Relaxed structures: Pnnm FeAs2(001) on I4/m CsAgO(101)

2 cells of FeAs2(001) on 1 of CsAgO(101), with [110] along [1-1-1]; the film is strained by −0.5% and −3.5% in the plane and +1.3% along its normal. The learned potential PET-MAD placed the film on the substrate, for up to three pairs of terminations. DFT then relaxed up to 6 Å on each side of the interface, with the rest of the substrate held and the rest of the film rigid, and the same atoms of each slab alone.

The interface (16 Ag, 64 As, 16 Cs, 32 Fe and 16 O atoms), relaxed in r2SCAN+rVV10:
144
Lattice="7.7886 0 0 1.2137 7.6934 0 0 0 57.6" pbc="T T F"
Cs 6.077 3.4 6.789
O 6.687 5.649 8.025
Cs 2.63 2.259 8.505
Ag 6.675 7.599 8.577
Ag 8.553 5.32 8.745
O 5.441 1.873 9.218
O 2.617 4.971 9.538
Ag 7.285 1.523 10.074
Ag 2.596 6.918 10.196
Cs 5.315 4.619 10.5
O 1.355 1.166 10.884
Cs 4.095 0.885 12.025
Cs 1.469 3.879 12.107
O 4.195 3.571 13.2
Cs 0.264 0.233 13.664
Ag 4.185 5.477 13.947
Ag 6.075 3.278 13.953
O 7.956 2.992 14.708
O 4.181 7.381 14.697
Ag 7.952 4.896 15.458
Ag 6.062 7.094 15.453
Cs 2.871 2.446 15.742
O 7.942 6.801 16.206
Cs 6.846 1.827 17.334
Cs 2.863 6.471 17.327
O 1.768 1.497 18.455
Cs 6.839 5.852 18.919
Ag 3.648 1.204 19.208
Ag 1.757 3.402 19.203
O 5.528 0.917 19.964
O 1.754 5.306 19.953
Ag 5.525 2.821 20.713
Ag 3.634 5.02 20.708
Cs 0.444 0.371 20.997
O 5.514 4.727 21.461
Cs 8.236 4.421 22.599
Cs 5.614 7.454 22.567
O 8.302 7.252 23.64
Cs 4.691 3.553 24.289
Ag 2.406 6.825 24.263
Ag 7.357 1.408 24.516
O 4.209 6.353 25.047
O 7.496 3.257 25.383
Cs 6.835 6.205 26.12
Ag 2.861 0.399 26.24
Cs 2.343 4.648 26.817
O 3.501 2.14 27.233
Ag 7.643 2.147 27.211
As 0.283 0.254 28.818
Fe 3.782 2.137 28.935
As 3.929 7.682 29.02
As 7.285 3.966 29.078
As 4.875 4.191 29.063
Fe 8.295 5.952 29.182
As 5.465 1.444 30.368
Fe 7.707 2.106 30.422
As 2.154 2.771 30.396
As 2.199 5.254 30.462
Fe 4.412 5.953 30.476
As 6.616 6.684 30.453
As 2.757 0.039 31.93
As 0.336 0.346 31.895
Fe 3.813 2.106 31.93
As 7.279 3.864 31.937
As 4.853 4.172 31.944
Fe 8.304 5.955 31.942
As 5.488 1.395 33.362
Fe 7.704 2.1 33.37
As 2.131 2.809 33.365
As 2.201 5.245 33.378
Fe 4.413 5.95 33.373
As 6.623 6.659 33.38
As 2.766 0.032 34.828
As 0.351 0.324 34.828
Fe 3.807 2.103 34.827
As 7.267 3.878 34.828
As 4.852 4.171 34.828
Fe 8.308 5.949 34.827
As 5.492 1.397 36.277
Fe 7.702 2.102 36.278
As 2.122 2.807 36.279
As 2.204 5.244 36.277
Fe 4.415 5.948 36.278
As 6.623 6.654 36.279
As 2.766 0.032 37.729
As 0.351 0.324 37.729
Fe 3.807 2.103 37.728
As 7.267 3.878 37.729
As 4.852 4.171 37.729
Fe 8.308 5.949 37.728
As 5.492 1.397 39.178
Fe 7.702 2.102 39.179
As 2.122 2.807 39.18
As 2.204 5.244 39.178
Fe 4.415 5.948 39.179
As 6.623 6.654 39.18
As 2.766 0.032 40.63
As 0.351 0.324 40.631
Fe 3.807 2.103 40.629
As 7.267 3.878 40.63
As 4.852 4.171 40.631
Fe 8.308 5.949 40.629
As 5.492 1.397 42.079
Fe 7.702 2.102 42.08
As 2.122 2.807 42.081
As 2.204 5.244 42.079
Fe 4.415 5.948 42.08
As 6.623 6.654 42.081
As 2.766 0.032 43.531
As 0.351 0.324 43.532
Fe 3.807 2.103 43.531
As 7.267 3.878 43.531
As 4.852 4.171 43.532
Fe 8.308 5.949 43.531
As 5.492 1.397 44.98
Fe 7.702 2.102 44.981
As 2.122 2.807 44.982
As 2.204 5.244 44.98
Fe 4.415 5.948 44.981
As 6.623 6.654 44.982
As 2.77 0.024 46.431
As 0.35 0.33 46.43
Fe 3.808 2.104 46.416
As 7.271 3.871 46.431
As 4.851 4.177 46.43
Fe 8.309 5.951 46.416
Fe 7.705 2.101 47.844
Fe 4.417 5.947 47.844
As 5.496 1.401 47.877
As 2.122 2.808 47.88
As 2.209 5.248 47.877
As 6.623 6.655 47.88
Fe 3.809 2.101 49.335
Fe 8.31 5.948 49.335
As 2.776 0.031 49.362
As 0.343 0.32 49.362
As 7.277 3.878 49.362
As 4.844 4.167 49.362
Fe 7.707 2.099 50.629
Fe 4.42 5.946 50.629
As 5.552 1.421 50.778
As 2.071 2.785 50.785
As 2.265 5.268 50.778
As 6.572 6.632 50.785

The strained slab of Pnnm FeAs2(001) alone (64 As and 32 Fe atoms), relaxed in r2SCAN+rVV10:
96
Lattice="7.7886 0 0 1.2137 7.6934 0 0 0 35.84" pbc="T T F"
As 2.778 0.063 7.026
As 0.299 0.267 7.025
As 7.279 3.91 7.026
As 4.8 4.114 7.025
Fe 3.789 2.088 7.129
Fe 8.29 5.935 7.129
As 5.463 1.4 8.45
As 2.176 5.247 8.45
Fe 7.683 2.088 8.458
As 2.115 2.777 8.45
Fe 4.396 5.935 8.458
As 6.616 6.623 8.45
As 2.749 0.009 9.938
As 0.33 0.32 9.937
Fe 3.789 2.088 9.949
As 7.251 3.856 9.938
As 4.831 4.166 9.937
Fe 8.291 5.935 9.949
As 5.473 1.382 11.388
Fe 7.685 2.087 11.386
As 2.107 2.794 11.389
As 2.186 5.229 11.388
Fe 4.397 5.934 11.386
As 6.608 6.641 11.389
As 2.749 0.017 12.842
As 0.334 0.31 12.842
Fe 3.79 2.088 12.841
As 7.25 3.864 12.842
As 4.835 4.156 12.842
Fe 8.291 5.935 12.841
As 5.474 1.383 14.291
Fe 7.685 2.087 14.292
As 2.104 2.792 14.293
As 2.187 5.229 14.291
Fe 4.398 5.934 14.292
As 6.606 6.639 14.293
As 2.749 0.017 15.743
As 0.334 0.31 15.743
Fe 3.79 2.088 15.742
As 7.25 3.864 15.743
As 4.835 4.156 15.743
Fe 8.291 5.935 15.742
As 5.474 1.383 17.192
Fe 7.685 2.087 17.193
As 2.104 2.792 17.194
As 2.187 5.229 17.192
Fe 4.398 5.934 17.193
As 6.606 6.639 17.194
As 2.749 0.017 18.644
As 0.334 0.31 18.645
Fe 3.79 2.088 18.643
As 7.25 3.864 18.644
As 4.835 4.156 18.645
Fe 8.291 5.935 18.643
As 5.474 1.383 20.093
Fe 7.685 2.087 20.094
As 2.104 2.792 20.095
As 2.187 5.229 20.093
Fe 4.398 5.934 20.094
As 6.606 6.639 20.095
As 2.749 0.017 21.545
As 0.334 0.31 21.546
Fe 3.79 2.088 21.544
As 7.25 3.864 21.545
As 4.835 4.156 21.546
Fe 8.291 5.935 21.544
As 5.474 1.383 22.994
Fe 7.685 2.087 22.995
As 2.104 2.792 22.996
As 2.187 5.229 22.994
Fe 4.398 5.934 22.995
As 6.606 6.639 22.996
As 2.753 0.009 24.445
As 0.333 0.316 24.444
Fe 3.791 2.09 24.43
As 7.254 3.856 24.445
As 4.834 4.162 24.444
Fe 8.292 5.936 24.43
As 5.479 1.386 25.891
Fe 7.688 2.086 25.858
As 2.105 2.793 25.894
As 2.192 5.233 25.891
Fe 4.4 5.933 25.858
As 6.606 6.64 25.894
Fe 3.792 2.086 27.349
Fe 8.293 5.933 27.349
As 2.759 0.016 27.377
As 0.326 0.306 27.376
As 7.26 3.863 27.377
As 4.827 4.152 27.376
Fe 7.69 2.085 28.643
Fe 4.403 5.932 28.643
As 5.535 1.407 28.792
As 2.054 2.771 28.799
As 2.248 5.253 28.792
As 6.555 6.617 28.799

The interface (16 Ag, 64 As, 16 Cs, 32 Fe and 16 O atoms), relaxed in r2SCAN+rVV10:
144
Lattice="7.7886 0 0 1.2137 7.6934 0 0 0 57.6" pbc="T T F"
Cs 4.313 5.48 6.789
O 6.623 5.734 8.027
Cs 2.631 2.254 8.503
Ag 8.546 5.417 8.584
Ag 6.587 7.633 8.738
O 2.7 5.091 9.225
O 5.312 1.82 9.532
Ag 2.633 6.966 10.08
Ag 7.232 1.496 10.197
Cs 5.394 4.532 10.502
O 1.357 1.165 10.885
Cs 1.526 3.895 12.027
Cs 4.071 0.832 12.104
O 4.195 3.571 13.201
Cs 0.264 0.233 13.665
Ag 4.185 5.477 13.949
Ag 6.075 3.278 13.954
O 7.956 2.992 14.71
O 4.181 7.381 14.699
Ag 7.952 4.896 15.46
Ag 6.062 7.094 15.454
Cs 2.871 2.446 15.743
O 7.942 6.801 16.207
Cs 6.846 1.827 17.335
Cs 2.863 6.471 17.328
O 1.768 1.497 18.456
Cs 6.839 5.852 18.92
Ag 3.648 1.204 19.209
Ag 1.757 3.402 19.204
O 5.528 0.917 19.965
O 1.754 5.306 19.954
Ag 5.525 2.821 20.715
Ag 3.634 5.02 20.709
Cs 0.444 0.371 20.998
O 5.514 4.727 21.462
Cs 8.236 4.375 22.562
Cs 5.656 7.446 22.604
O 8.471 7.053 23.64
Ag 7.131 1.296 24.262
Cs 4.249 4.063 24.292
Ag 2.55 7.029 24.518
O 6.945 3.15 25.045
O 4.399 6.874 25.384
Cs 7.209 5.763 26.116
Ag 0.854 2.746 26.238
Cs 4.968 1.559 26.812
O 2.675 3.095 27.231
Ag 3.329 7.181 27.215
As 0.311 0.205 28.819
Fe 2.717 3.366 28.934
As 0.428 2.648 29.017
As 4.916 4.125 29.063
As 5.071 6.541 29.078
Fe 7.189 7.23 29.181
As 3.089 1.659 30.394
As 2.294 5.135 30.367
Fe 3.298 7.247 30.42
As 5.549 1.317 30.46
Fe 6.584 3.393 30.476
As 7.65 5.456 30.452
As 0.411 0.239 31.894
As 0.485 2.679 31.928
Fe 2.691 3.4 31.929
As 4.893 4.105 31.943
As 4.968 6.55 31.936
Fe 7.193 7.238 31.941
As 5.541 1.319 33.377
As 3.123 1.629 33.364
Fe 6.581 3.394 33.372
As 2.25 5.166 33.361
As 7.626 5.467 33.378
Fe 3.292 7.244 33.369
As 0.392 0.258 34.827
As 0.479 2.689 34.827
Fe 2.687 3.395 34.826
As 4.893 4.104 34.827
As 4.98 6.536 34.827
Fe 7.188 7.241 34.826
As 5.54 1.322 36.276
As 3.12 1.62 36.278
Fe 6.581 3.396 36.276
As 2.253 5.169 36.276
As 7.622 5.467 36.278
Fe 3.293 7.243 36.276
As 0.392 0.258 37.728
As 0.479 2.689 37.728
Fe 2.687 3.395 37.727
As 4.893 4.104 37.728
As 4.98 6.536 37.728
Fe 7.188 7.241 37.727
As 5.54 1.322 39.177
As 3.12 1.62 39.179
Fe 6.581 3.396 39.178
As 2.253 5.169 39.177
As 7.622 5.467 39.179
Fe 3.293 7.243 39.178
As 0.392 0.258 40.629
As 0.479 2.689 40.629
Fe 2.687 3.395 40.628
As 4.893 4.104 40.629
As 4.98 6.536 40.629
Fe 7.188 7.241 40.628
As 5.54 1.322 42.078
As 3.12 1.62 42.08
Fe 6.581 3.396 42.079
As 2.253 5.169 42.078
As 7.622 5.467 42.08
Fe 3.293 7.243 42.079
As 0.392 0.258 43.53
As 0.479 2.689 43.53
Fe 2.687 3.395 43.529
As 4.893 4.104 43.53
As 4.98 6.536 43.53
Fe 7.188 7.241 43.529
As 5.54 1.322 44.979
As 3.12 1.62 44.981
Fe 6.581 3.396 44.98
As 2.253 5.169 44.979
As 7.622 5.467 44.981
Fe 3.293 7.243 44.98
As 0.398 0.257 46.428
As 0.472 2.694 46.43
Fe 2.689 3.396 46.415
As 4.899 4.103 46.428
As 4.973 6.541 46.43
Fe 7.19 7.242 46.415
Fe 6.58 3.398 47.843
Fe 3.293 7.245 47.843
As 5.545 1.326 47.876
As 3.121 1.62 47.879
As 2.257 5.173 47.876
As 7.622 5.467 47.879
Fe 2.686 3.397 49.333
Fe 7.187 7.244 49.333
As 0.387 0.251 49.361
As 0.48 2.699 49.361
As 4.888 4.098 49.361
As 4.981 6.546 49.361
Fe 6.579 3.401 50.627
Fe 3.292 7.248 50.627
As 5.573 1.378 50.776
As 3.091 1.573 50.783
As 2.286 5.225 50.776
As 7.592 5.42 50.783
